Relaxed structures: ScAg3As2O8

In ScAg3As2O8, one O atom in 16 (site 1 of 3) was replaced by N, S or Se. All runs used one cell of 28 atoms, in which the atoms and the lattice relaxed.

ScAg3As2O8 (C2/m), relaxed in HSE06:
{"group": "C2/m", "cell": {"a": 9.085, "b": 5.77, "c": 7.262, "beta": 94.24}, "sites": [["Ag", "2a", 0, 0, 0], ["Ag", "4i", 0.173, 0.5, 0.1998], ["As", "4i", 0.1597, 0.5, 0.7093], ["O", "4i", 0.226, 0, 0.4618], ["O", "4i", 0.2424, 0, 0.0863], ["O", "8j", 0.0462, 0.2658, 0.6978], ["Sc", "2c", 0, 0, 0.5]]}

ScAg3As2O8 (C2/m), relaxed in PBEsol:
{"group": "C2/m", "cell": {"a": 9.089, "b": 5.748, "c": 7.076, "beta": 95.17}, "sites": [["Ag", "2a", 0, 0, 0], ["Ag", "4i", 0.167, 0.5, 0.2002], ["As", "4i", 0.1612, 0.5, 0.7124], ["O", "4i", 0.2268, 0, 0.467], ["O", "4i", 0.237, 0, 0.0752], ["O", "8j", 0.0444, 0.2649, 0.7021], ["Sc", "2c", 0, 0, 0.5]]}

ScAg3As2O8 (C2/m), relaxed in r2SCAN+rVV10:
{"group": "C2/m", "cell": {"a": 9.037, "b": 5.702, "c": 7.163, "beta": 94.16}, "sites": [["Ag", "2a", 0, 0, 0], ["Ag", "4i", 0.1741, 0.5, 0.1991], ["As", "4i", 0.1587, 0.5, 0.7094], ["O", "4i", 0.2292, 0, 0.4683], ["O", "4i", 0.2397, 0, 0.0853], ["O", "8j", 0.0428, 0.2641, 0.7015], ["Sc", "2c", 0, 0, 0.5]]}

N substituting for O (site 1 of 3) in ScAg3As2O8 (C2/m), 1 in 16, spin-polarized, relaxed in HSE06:
28
Lattice="0 -5.7632 0 4.0365 2.8816 7.2091 -9.1643 0 -0.0024" pbc="T T T"
Ag -4.553 -2.882 -0.002
Ag -0.002 0 0
O -2.37 -2.882 0.57
O -6.987 0 0.674
Ag -7.685 -2.882 1.432
Ag -3.118 0 1.402
As -1.616 -2.882 2.063
As -6.163 0 2.135
O -5.137 -4.406 2.178
O -0.594 -4.237 2.159
O -0.594 -1.527 2.159
O -5.137 -1.357 2.178
O -2.768 -2.882 3.281
N 1.887 0 3.526
Sc -4.825 -2.882 3.62
Sc -0.352 0 3.611
O -6.98 -2.882 3.834
O -2.397 0 3.87
O -0.008 -1.551 5.006
O -0.008 1.551 5.006
As 1.047 -2.882 5.085
O -4.495 -1.373 5.059
As -3.503 0 5.133
O -4.495 1.373 5.059
Ag 2.463 0 5.681
Ag -2.012 -2.882 5.82
O 1.848 -2.882 6.552
O -2.69 0 6.596

N substituting for O (site 1 of 3) in ScAg3As2O8 (C2/m), 1 in 16, spin-polarized, relaxed in PBEsol:
28
Lattice="0 -5.7629 0 3.9943 2.8815 6.9342 -9.1275 0 0.0309" pbc="T T T"
Ag -4.545 -2.881 0.062
Ag -9.078 0 0.072
O -2.377 -2.881 0.417
O -6.944 0 0.51
Ag -7.656 -2.881 1.52
Ag -3.115 0 1.463
As -1.621 -2.881 1.936
O -0.582 -4.24 2.037
O -0.582 -1.523 2.037
As -6.175 0 2.035
O -5.08 -4.409 2.055
O -5.08 -1.354 2.055
O -2.778 -2.881 3.18
N 1.795 0 3.291
Sc -4.853 -2.881 3.483
Sc -0.288 0 3.484
O -2.39 0 3.746
O -6.944 -2.881 3.753
O -0.044 -1.548 4.926
O -4.558 -1.367 4.943
O -4.558 1.367 4.943
O -0.044 1.548 4.926
As 1.043 -2.881 4.989
As -3.519 0 5.013
Ag 2.392 0 5.314
Ag -2.051 -2.881 5.463
O 1.896 -2.881 6.451
O -2.69 0 6.49

N substituting for O (site 1 of 3) in ScAg3As2O8 (C2/m), 1 in 16, spin-polarized, relaxed in r2SCAN:
28
Lattice="0 -5.7285 0 4.026 2.8643 7.1576 -9.1391 0 -0.0031" pbc="T T T"
Ag -4.533 -2.864 0.004
Ag -0.002 0 0.001
O -2.369 -2.864 0.557
O -6.987 0 0.653
Ag -7.66 -2.864 1.409
Ag -3.112 0 1.392
As -1.601 -2.864 2.049
O -5.108 -4.373 2.139
O -0.565 -4.217 2.129
O -0.565 -1.512 2.129
O -5.108 -1.355 2.139
As -6.151 0 2.115
O -2.744 -2.864 3.283
N 1.89 0 3.518
Sc -4.816 -2.864 3.592
Sc -0.346 0 3.586
O -6.974 -2.864 3.787
O -2.409 0 3.808
O -0.03 -1.536 4.995
O -4.501 -1.372 5.041
O -4.501 1.372 5.041
O -0.03 1.536 4.995
As 1.039 -2.864 5.058
As -3.496 0 5.097
Ag 2.453 0 5.644
Ag -2.016 -2.864 5.775
O 1.861 -2.864 6.52
O -2.657 0 6.551

N substituting for O (site 1 of 3) in ScAg3As2O8 (C2/m), 1 in 16, spin-polarized, relaxed in r2SCAN+rVV10:
28
Lattice="0 -5.6947 0 4.021 2.8473 7.1199 -9.1095 0 -0.0134" pbc="T T T"
Ag -4.517 -2.847 0
Ag -0.001 0 0.002
O -2.364 -2.847 0.555
O -6.967 0 0.633
Ag -7.633 -2.847 1.385
Ag -3.093 0 1.383
As -1.588 -2.847 2.041
O -5.08 -4.343 2.109
O -0.547 -4.195 2.111
O -0.547 -1.5 2.111
O -5.08 -1.351 2.109
As -6.127 0 2.091
O -2.723 -2.847 3.283
N 1.891 0 3.507
Sc -4.801 -2.847 3.563
Sc -0.339 0 3.568
O -6.955 -2.847 3.743
O -2.407 0 3.763
As 1.038 -2.847 5.033
O -0.034 -1.523 4.979
O -4.496 -1.366 5.014
O -4.496 1.366 5.014
O -0.034 1.523 4.979
As -3.485 0 5.06
Ag 2.457 0 5.623
Ag -2.014 -2.847 5.727
O 1.871 -2.847 6.487
O -2.635 0 6.506

S substituting for O (site 1 of 3) in ScAg3As2O8 (C2/m), 1 in 16, relaxed in HSE06:
28
Lattice="0 -5.7681 0 3.9682 2.8841 7.129 -9.4364 0 0.2382" pbc="T T T"
O -6.966 0 0.586
O -2.689 -2.884 0.664
Ag -3.242 0 1.236
Ag -8.147 -2.884 1.852
As -6.175 0 2.062
O -5.15 -4.412 2.198
O -0.931 -4.263 2.23
As -1.92 -2.884 2.151
O -0.931 -1.506 2.23
O -5.15 -1.357 2.198
O -2.995 -2.884 3.443
S 1.88 0 3.392
Sc -5.062 -2.884 3.727
Sc -0.679 0 3.684
O -7.206 -2.884 4.028
O -2.55 0 4.327
As 1.08 -2.884 5.029
O 0.007 -1.558 4.993
O 0.007 1.558 4.993
O -4.798 -1.376 5.181
O -4.798 1.376 5.181
As -3.84 0 5.406
Ag -2.012 -2.884 5.722
Ag 2.461 0 5.872
O 1.931 -2.884 6.477
O -3.214 0 6.956
Ag -0.953 0 7.221
Ag -5.263 -2.884 7.35

S substituting for O (site 1 of 3) in ScAg3As2O8 (C2/m), 1 in 16, relaxed in PBEsol:
28
Lattice="0 -5.7316 0 3.8728 2.8658 6.9232 -9.3907 0 0.3323" pbc="T T T"
Ag -9.234 0 0.379
O -2.715 -2.866 0.593
O -7.054 0 0.652
Ag -3.474 0 1.032
Ag -8.309 -2.866 1.721
O -0.907 -4.236 2.131
As -1.945 -2.866 2.109
O -0.907 -1.496 2.131
As -6.228 0 2.142
O -5.151 -4.384 2.205
O -5.151 -1.348 2.205
O -2.994 -2.866 3.432
S 1.837 0 3.442
Sc -0.73 0 3.58
Sc -5.061 -2.866 3.697
O -7.216 -2.866 3.918
O -2.608 0 4.169
As 1.049 -2.866 4.859
O -0.071 -1.549 4.878
O -0.071 1.549 4.878
O -4.836 -1.381 5.16
O -4.836 1.381 5.16
As -3.844 0 5.321
Ag 2.58 0 5.825
Ag -1.828 -2.866 5.883
O 1.888 -2.866 6.344
O -3.148 0 6.868
Ag -0.981 0 7.028

S substituting for O (site 1 of 3) in ScAg3As2O8 (C2/m), 1 in 16, relaxed in r2SCAN:
28
Lattice="0 -5.7337 0 3.9179 2.8669 7.0075 -9.4353 0 0.3001" pbc="T T T"
Ag -9.249 0 0.348
O -2.716 -2.867 0.629
O -7.019 0 0.586
Ag -3.299 0 1.238
Ag -8.233 -2.867 1.836
As -1.947 -2.867 2.124
As -6.212 0 2.063
O -5.168 -4.381 2.182
O -0.937 -4.24 2.184
O -0.937 -1.494 2.184
O -5.168 -1.353 2.182
S 1.853 0 3.341
O -3.009 -2.867 3.432
Sc -0.706 0 3.646
Sc -5.095 -2.867 3.707
O -7.231 -2.867 4.022
O -2.602 0 4.247
As 1.066 -2.867 4.976
O -0.021 -1.542 4.953
O -0.021 1.542 4.953
O -4.844 -1.372 5.167
O -4.844 1.372 5.167
As -3.866 0 5.364
Ag -1.996 -2.867 5.696
Ag 2.518 0 5.818
O 1.917 -2.867 6.431
O -3.208 0 6.907
Ag -0.982 0 7.073

S substituting for O (site 1 of 3) in ScAg3As2O8 (C2/m), 1 in 16, relaxed in r2SCAN+rVV10:
28
Lattice="0 -5.7001 0 3.9036 2.8501 6.9274 -9.4247 0 0.3105" pbc="T T T"
Ag -9.244 0 0.389
O -2.718 -2.85 0.605
O -7.028 0 0.565
Ag -3.289 0 1.273
Ag -8.249 -2.85 1.813
As -6.216 0 2.037
As -1.95 -2.85 2.098
O -5.168 -4.352 2.152
O -0.931 -4.216 2.154
O -0.931 -1.484 2.154
O -5.168 -1.349 2.152
S 1.843 0 3.304
O -3.012 -2.85 3.405
Sc -0.709 0 3.617
Sc -5.105 -2.85 3.67
O -7.229 -2.85 3.992
O -2.626 0 4.166
As 1.064 -2.85 4.939
O -0.027 -1.529 4.917
O -0.027 1.529 4.917
O -4.855 -1.366 5.129
O -4.855 1.366 5.129
As -3.867 0 5.308
Ag -2.001 -2.85 5.624
Ag 2.553 0 5.77
O 1.913 -2.85 6.392
O -3.192 0 6.843
Ag -0.982 0 6.971
